Relaxed surfaces of Mg3CuAlTe5 (C222)

Miller indices refer to the conventional cell with roughly a = 31.7 Å, b = 6.2 Å, c = 6.2 Å. A slab's termination, or an adsorbate's site, needn't be the most stable one. Unless it was free, the lattice is the bulk crystal's, which may come from another functional.

A (011) slab (10 Al, 10 Cu, 30 Mg and 50 Te atoms), relaxed in r2SCAN+rVV10:
100
Lattice="8.8175 0 0 0 31.5775 0 0 0 23.2072" pbc="T T F"
Te 4.399 26.352 6.836
Te 8.784 1.648 6.862
Te 4.549 7.904 6.919
Te 0.053 14.014 6.928
Te 4.433 14.036 6.919
Te 4.369 1.715 6.953
Te 4.396 20.944 7.031
Te 8.816 20.91 6.979
Te 8.8 26.425 7.236
Te 0.111 7.86 7.277
Mg 2.13 3.071 7.606
Mg 6.614 3.052 7.619
Mg 6.655 15.391 7.603
Mg 2.238 15.43 7.653
Cu 6.636 21.919 7.837
Al 2.177 21.968 7.839
Mg 2.336 27.718 7.809
Mg 6.457 27.74 7.782
Cu 6.654 8.932 7.863
Al 2.464 8.795 8.054
Mg 8.797 0.133 9.174
Mg 4.393 0.187 9.246
Cu 4.22 6.84 9.217
Mg 4.436 19.281 9.249
Mg 8.777 19.286 9.238
Mg 0.042 12.592 9.291
Mg 4.467 12.644 9.297
Te 6.611 17.548 9.298
Te 2.199 17.608 9.334
Cu 4.415 25.493 9.257
Te 2.209 30.037 9.289
Te 6.575 30.03 9.297
Te 6.441 5.152 9.389
Te 6.645 10.914 9.428
Te 2.193 5.117 9.454
Al 8.727 6.472 9.473
Te 2.286 10.927 9.508
Te 6.516 23.83 9.48
Al 8.786 25.186 9.522
Te 2.284 23.866 9.591
Te 4.382 7.986 11.546
Te 4.391 26.773 11.534
Te 8.789 1.683 11.556
Mg 2.199 3.345 11.604
Mg 6.608 3.437 11.604
Cu 2.199 9.417 11.604
Al 6.608 9.471 11.604
Te 0.011 14.252 11.589
Te 4.388 14.252 11.618
Mg 2.199 15.991 11.604
Mg 6.608 15.958 11.604
Te 4.402 20.809 11.608
Te 8.814 20.809 11.599
Cu 2.199 22.24 11.604
Al 6.608 22.287 11.604
Mg 2.199 28.518 11.604
Mg 6.608 28.49 11.604
Te 4.427 1.683 11.651
Te 0.017 7.986 11.662
Te 0.008 26.773 11.674
Te 2.115 23.866 13.616
Al 4.489 6.472 13.734
Te 2.113 10.927 13.7
Te 6.701 23.83 13.728
Al 4.431 25.186 13.685
Te 2.206 5.117 13.753
Te 6.775 5.152 13.819
Te 6.572 10.914 13.779
Mg 4.357 12.592 13.916
Mg 8.749 12.644 13.911
Te 6.606 17.548 13.909
Te 2.2 17.608 13.873
Te 2.19 30.037 13.919
Te 6.642 30.03 13.91
Mg 4.419 0.133 14.033
Mg 0.006 0.187 13.961
Cu 0.179 6.84 13.99
Mg 4.439 19.286 13.969
Mg 8.78 19.281 13.958
Cu 8.802 25.493 13.951
Al 1.935 8.795 15.153
Cu 6.562 8.932 15.344
Cu 6.58 21.919 15.37
Al 2.222 21.968 15.368
Mg 2.063 27.718 15.398
Mg 6.76 27.74 15.425
Mg 2.269 3.071 15.601
Mg 6.602 3.052 15.588
Mg 2.161 15.43 15.554
Mg 6.562 15.391 15.604
Te 4.288 7.86 15.93
Te 4.416 26.425 15.971
Te 0.003 20.944 16.176
Te 4.4 20.91 16.228
Te 4.432 1.648 16.346
Te 0.03 1.715 16.255
Te 8.668 7.904 16.288
Te 4.346 14.014 16.279
Te 8.784 14.036 16.288
Te 0 26.352 16.372

A (401) slab (6 Al, 6 Cu, 18 Mg and 30 Te atoms), relaxed in r2SCAN+rVV10 with the first 23 atoms held:
60
Lattice="6.2372 0 0 -3.1186 20.1163 0 0 0 28.6955" pbc="T T F"
Te 1.559 16.847 11.752
Cu 3.119 18.902 12.052
Te 4.68 0.856 12.366
Mg 0 3.148 12.579
Te 4.69 5.441 12.751
Mg 0 7.724 12.936
Te -1.547 10.007 13.121
Mg 0 12.301 13.293
Te -1.557 14.592 13.506
Cu 0 16.662 13.82
Te -1.559 18.717 14.12
Al 3.119 0.722 14.494
Te 1.557 2.823 14.857
Mg 3.119 5.108 15.001
Te 1.547 7.374 15.2
Mg 3.119 9.655 15.382
Te 1.547 11.936 15.564
Mg 3.119 14.202 15.763
Te 1.557 16.488 15.907
Al 3.119 18.588 16.27
Te 4.678 0.593 16.644
Cu 0 2.648 16.944
Te 4.68 4.718 17.258
Te 1.117 17.118 7.248
Te 4.554 1.452 7.614
Te 4.54 6.006 7.975
Cu 2.908 15.821 8.223
Mg 2.635 19.22 8.178
Te -1.571 10.607 8.337
Mg -0.398 3.691 8.456
Mg -0.367 8.237 8.822
Te -1.478 14.742 9.367
Cu -0.332 12.391 9.52
Al -0.007 16.94 9.609
Mg 3.185 1.223 9.999
Te -1.551 19.049 9.993
Te 1.586 3.461 10.318
Mg 3.191 5.763 10.378
Te 1.628 8.043 10.699
Mg 3.309 10.307 10.689
Te 1.644 12.552 11.059
Al 3.087 14.716 11.427
Mg 0.066 6.961 17.541
Te 4.776 9.32 17.608
Mg 0.091 11.601 17.947
Te -1.517 13.886 18.004
Mg 0.048 16.168 18.283
Te -1.527 18.479 18.374
Cu 3.237 0.39 18.8
Te 1.625 2.448 18.948
Al 3.1 4.682 19.395
Mg 2.794 9.141 19.462
Mg 2.696 13.689 19.845
Te 1.555 6.741 19.874
Mg 2.668 18.148 20.147
Te 1.449 11.33 20.344
Al 5.713 2.346 20.403
Te 1.336 15.872 20.713
Te 4.487 0.211 21.065
Te 4.64 4.39 21.442

A (501) slab (10 Al, 10 Cu, 30 Mg and 50 Te atoms), relaxed in r2SCAN+rVV10:
100
Lattice="6.2372 0 0 0 44.3653 0 0 0 23.6553" pbc="T T F"
Te 1.439 17.265 7.015
Te 1.539 21.927 6.969
Te 1.533 44.105 6.983
Te 1.672 4.421 7.067
Te 1.548 39.439 7.064
Te 1.662 26.618 7.223
Te 1.466 12.728 7.315
Te 1.547 30.872 7.369
Te 1.345 34.925 7.476
Te 1.556 8.603 7.601
Mg 2.833 2.058 7.669
Mg 2.738 19.559 7.651
Mg 2.773 41.805 7.667
Mg 2.828 24.178 7.751
Mg 2.712 15.042 7.93
Mg 2.754 37.201 7.982
Cu 2.756 6.412 8.115
Al 2.76 28.814 8.103
Cu 2.686 32.93 8.276
Al 2.689 10.764 8.407
Mg 0.306 4.256 9.414
Mg 0.102 17.248 9.437
Mg 0.172 21.844 9.37
Mg 0.11 39.473 9.411
Mg 0.161 44.073 9.384
Te 4.856 2.008 9.526
Te 4.806 19.583 9.456
Mg 0.096 26.489 9.543
Te 4.796 41.76 9.509
Te 4.802 6.46 9.591
Cu 0.251 12.944 9.592
Te 4.85 24.145 9.565
Te 4.847 28.832 9.633
Cu 0.301 30.93 9.623
Al 0.049 8.58 9.747
Te 4.78 14.959 9.7
Te 4.784 32.888 9.685
Al 0.059 35.079 9.706
Te 4.877 10.873 9.753
Te 4.747 37.214 9.862
Cu 3.155 10.861 11.67
Mg 3.256 19.499 11.748
Mg 3.317 1.896 11.828
Te 1.644 12.99 11.77
Te 1.642 17.245 11.796
Te 1.641 21.783 11.768
Mg 3.228 24.079 11.828
Al 3.235 33.044 11.805
Te 1.632 39.397 11.792
Mg 3.217 41.74 11.8
Te 1.655 44.013 11.767
Te 1.655 4.144 11.888
Mg 3.217 6.417 11.855
Te 1.632 8.76 11.863
Al 3.235 15.113 11.851
Te 1.641 26.374 11.887
Mg 3.256 28.658 11.908
Te 1.642 30.912 11.859
Te 1.644 35.167 11.886
Cu 3.155 37.296 11.985
Te 4.747 10.943 13.793
Al 0.059 13.078 13.95
Te 4.877 37.284 13.902
Al 0.049 39.577 13.908
Te 4.784 15.269 13.97
Cu 0.301 17.227 14.032
Te 4.847 19.326 14.022
Te 4.78 33.198 13.955
Te 4.856 1.783 14.13
Te 4.796 6.397 14.147
Mg 0.096 21.668 14.112
Te 4.85 24.012 14.09
Cu 0.251 35.213 14.064
Te 4.802 41.697 14.064
Mg 0.11 8.684 14.244
Te 4.806 28.574 14.199
Mg 0.102 30.909 14.219
Mg 0.306 43.901 14.241
Mg 0.161 4.084 14.272
Mg 0.172 26.313 14.285
Al 2.689 37.393 15.248
Cu 2.686 15.227 15.379
Cu 2.756 41.745 15.54
Al 2.76 19.343 15.553
Mg 2.754 10.956 15.674
Mg 2.712 33.115 15.725
Mg 2.828 23.979 15.904
Mg 2.833 1.734 15.986
Mg 2.773 6.352 15.988
Mg 2.738 28.598 16.004
Te 1.556 39.554 16.055
Te 1.345 13.233 16.179
Te 1.547 17.285 16.286
Te 1.466 35.429 16.34
Te 1.662 21.539 16.433
Te 1.548 8.718 16.591
Te 1.439 30.892 16.641
Te 1.672 43.736 16.588
Te 1.533 4.053 16.672
Te 1.539 26.23 16.686

A (510) slab (6 Al, 6 Cu, 18 Mg and 30 Te atoms), relaxed in r2SCAN+rVV10 with the first 20 atoms held:
60
Lattice="6.2326 0 0 0 22.1908 0 0 0 25.8371" pbc="T T F"
Te 1.53 13.407 11.598
Al 3.116 11.296 11.709
Mg 3.116 15.686 11.661
Te 1.509 9.181 11.811
Te 1.56 17.979 11.75
Mg 3.116 20.276 11.811
Te 1.56 0.383 11.872
Al 3.116 7.065 11.913
Mg 3.116 2.675 11.96
Te 1.53 4.955 12.024
Te 4.703 11.212 13.82
Cu 0 9.1 13.923
Mg 0 13.522 13.907
Te 4.724 6.989 14.03
Te 4.673 15.804 13.952
Mg 0 18.085 14.03
Cu 0 4.878 14.136
Te 4.673 20.365 14.107
Mg 0 0.457 14.153
Te 4.703 2.767 14.239
Te 1.409 0.276 7.065
Te 1.182 9.325 7.123
Te 1.445 13.49 7.083
Te 1.565 17.714 7.108
Te 1.359 4.906 7.201
Mg 2.661 2.605 7.818
Mg 2.694 20.195 7.768
Al 2.659 15.555 8.004
Mg 2.584 7.172 8.071
Al 2.052 11.306 8.509
Cu 0.242 13.106 9.362
Te 4.792 15.414 9.427
Mg 0.078 0.336 9.508
Cu 0.254 9.361 9.539
Te 4.55 11.285 9.51
Mg 6.219 17.846 9.46
Te 4.75 20.186 9.529
Mg 0.028 4.895 9.634
Te 4.69 2.588 9.653
Te 4.719 7.233 9.803
Te 1.587 9.041 15.97
Te 1.62 13.59 16.144
Te 1.523 4.799 16.197
Al 3.132 6.885 16.188
Mg 3.201 11.297 16.232
Te 1.641 18.21 16.261
Te 1.593 0.575 16.397
Al 3.179 2.7 16.421
Mg 3.182 15.912 16.38
Mg 3.246 20.534 16.561
Cu 5.726 4.731 17.693
Mg 5.83 9.058 17.842
Cu 5.766 0.556 17.887
Mg 5.853 13.653 18.025
Mg 5.856 18.307 18.136
Te 4.438 6.804 18.413
Te 4.561 2.682 18.571
Te 4.575 11.333 18.614
Te 4.594 15.937 18.74
Te 4.715 20.648 18.839

A (510) slab (6 Al, 6 Cu, 18 Mg and 30 Te atoms), relaxed in r2SCAN+rVV10 with the first 20 atoms held:
60
Lattice="6.2326 0 0 0 22.1908 0 0 0 25.8371" pbc="T T F"
Te 1.53 13.407 11.598
Al 3.116 11.296 11.709
Mg 3.116 15.686 11.661
Te 1.509 9.181 11.811
Te 1.56 17.979 11.75
Mg 3.116 20.276 11.811
Te 1.56 0.383 11.872
Al 3.116 7.065 11.913
Mg 3.116 2.675 11.96
Te 1.53 4.955 12.024
Te 4.703 11.212 13.82
Cu 0 9.1 13.923
Mg 0 13.522 13.907
Te 4.724 6.989 14.03
Te 4.673 15.804 13.952
Mg 0 18.085 14.03
Cu 0 4.878 14.136
Te 4.673 20.365 14.107
Mg 0 0.457 14.153
Te 4.703 2.767 14.239
Te 1.408 0.281 7.063
Te 1.179 9.332 7.125
Te 1.445 13.496 7.089
Te 1.566 17.72 7.107
Te 1.357 4.912 7.2
Mg 2.661 2.611 7.816
Mg 2.696 20.202 7.765
Al 2.67 15.563 7.993
Mg 2.586 7.177 8.069
Al 2.054 11.311 8.51
Cu 0.233 13.112 9.365
Te 4.794 15.42 9.426
Mg 0.078 0.34 9.507
Cu 0.259 9.371 9.542
Te 4.55 11.287 9.511
Mg 6.22 17.852 9.46
Te 4.75 20.191 9.528
Mg 0.026 4.898 9.634
Te 4.689 2.592 9.651
Te 4.719 7.237 9.802
Te 1.588 9.051 15.964
Te 1.619 13.587 16.139
Te 1.531 4.811 16.2
Al 3.136 6.899 16.192
Mg 3.204 11.3 16.234
Te 1.644 18.201 16.255
Te 1.594 0.574 16.406
Al 3.176 2.705 16.421
Mg 3.183 15.903 16.381
Mg 3.253 20.524 16.575
Cu 5.718 4.758 17.687
Mg 5.837 9.082 17.84
Cu 5.759 0.433 17.892
Mg 5.857 13.636 18.026
Mg 5.869 18.236 18.139
Te 4.451 6.836 18.408
Te 4.669 2.645 18.5
Te 4.564 11.336 18.623
Te 4.579 15.898 18.75
Te 4.718 20.554 18.858

A (111) slab (6 Al, 6 Cu, 18 Mg and 30 Te atoms), relaxed in r2SCAN+rVV10 with the first 20 atoms held:
60
Lattice="8.8175 0 0 2.206 15.9419 0 0 0 26.8485" pbc="T T F"
Te 2.179 9.432 11.526
Te 6.625 9.426 11.57
Mg 4.402 11.08 11.779
Mg 8.811 11.117 11.784
Te 4.391 0.136 12.484
Te 8.819 0.138 12.47
Mg 2.196 1.814 12.711
Mg 6.605 1.777 12.705
Te 8.774 6.299 13.302
Te 4.435 6.29 13.371
Al 2.196 7.714 13.534
Cu 6.605 7.708 13.534
Te 4.408 12.453 14.186
Te 8.802 12.45 14.205
Mg 2.196 14.113 14.428
Mg 6.605 14.113 14.428
Te 2.216 3.158 15.143
Te 6.581 3.163 15.106
Cu 4.399 4.576 15.322
Al 8.808 4.57 15.321
Te 2.228 9.826 6.893
Te 6.589 9.843 7.175
Te 4.416 0.628 7.826
Te 8.82 0.7 7.869
Mg 4.306 11.101 7.927
Mg 8.923 10.994 7.96
Mg 2.241 1.948 8.712
Mg 6.586 1.961 8.706
Te 8.877 6.817 8.919
Te 4.351 6.873 8.962
Cu 2.122 8.419 9.063
Al 6.685 8.147 9.181
Te 4.395 13.085 9.844
Te 8.831 13.069 9.806
Mg 2.198 14.795 9.913
Mg 6.62 14.771 9.923
Te 2.163 3.791 10.769
Te 6.674 3.775 10.791
Al 4.425 5.161 10.861
Cu 8.816 5.306 10.916
Te 2.123 8.957 15.84
Te 6.474 9.058 15.799
Al 6.292 6.478 15.989
Mg 4.283 10.646 16.298
Mg 8.734 10.584 16.278
Te 6.511 15.499 16.874
Te 10.916 15.452 16.907
Cu 1.902 6.764 17.028
Mg 2.065 1.197 17.168
Mg 6.534 1.199 17.173
Te 8.462 5.819 17.583
Te 4.201 5.959 17.675
Mg 2.077 13.113 18.343
Mg 6.504 13.137 18.29
Al 4.209 3.638 18.808
Cu 8.512 3.594 18.799
Te 8.692 11.643 18.828
Te 4.298 11.68 18.855
Te 1.957 2.634 19.549
Te 6.363 2.494 19.616
